Relaxed surfaces of BeSiSb2 (I-42d)

Miller indices refer to the conventional cell with roughly a = 5.8 Å, c = 11.7 Å. A slab's termination, or an adsorbate's site, needn't be the most stable one. Unless it was free, the lattice is the bulk crystal's, which may come from another functional.

A (001) slab (12 Be, 24 Sb and 12 Si atoms), relaxed in r2SCAN+rVV10 with the first 24 atoms held:
48
Lattice="8.1951 0 0 0 8.1951 0 0 0 30.2138" pbc="T T F"
Si 0 0 11.486
Be 4.098 0 11.486
Be 0 4.098 11.486
Si 4.098 4.098 11.486
Sb 6.058 0.089 12.934
Sb 6.235 4.009 12.934
Sb 1.96 4.186 12.934
Sb 2.138 8.106 12.934
Si 2.049 2.049 14.383
Be 6.146 2.049 14.383
Be 2.049 6.146 14.383
Si 6.146 6.146 14.383
Sb 8.106 1.96 15.831
Sb 4.186 2.138 15.831
Sb 4.009 6.058 15.831
Sb 0.089 6.235 15.831
Be 0 0 17.28
Si 4.098 0 17.28
Si 0 4.098 17.28
Be 4.098 4.098 17.28
Sb 1.96 0.089 18.728
Sb 2.138 4.009 18.728
Sb 6.058 4.186 18.728
Sb 6.235 8.106 18.728
Sb 1.5 7.917 6.933
Sb 5.679 4.087 7.035
Sb 6.765 8.009 6.987
Sb 2.866 3.702 7.703
Si 6.274 1.944 8.429
Be 1.881 1.57 8.491
Be 6.192 6.093 8.515
Si 2.083 6.054 8.695
Sb 4.101 1.975 9.923
Sb 0.098 2.167 10.036
Sb 8.087 5.982 10.073
Sb 4.269 6.302 10.053
Si 1.976 6.14 20.129
Si 6.145 2.013 20.214
Be 6.141 6.133 20.212
Be 2.024 2.107 20.255
Sb 4.106 6.01 21.641
Sb 0.036 1.851 21.725
Sb 8.113 6.079 21.674
Sb 4.086 1.687 21.783
Si 2.92 3.828 22.294
Be 0.746 3.965 22.395
Be 2.763 7.9 22.468
Si 0.671 8.022 23.252
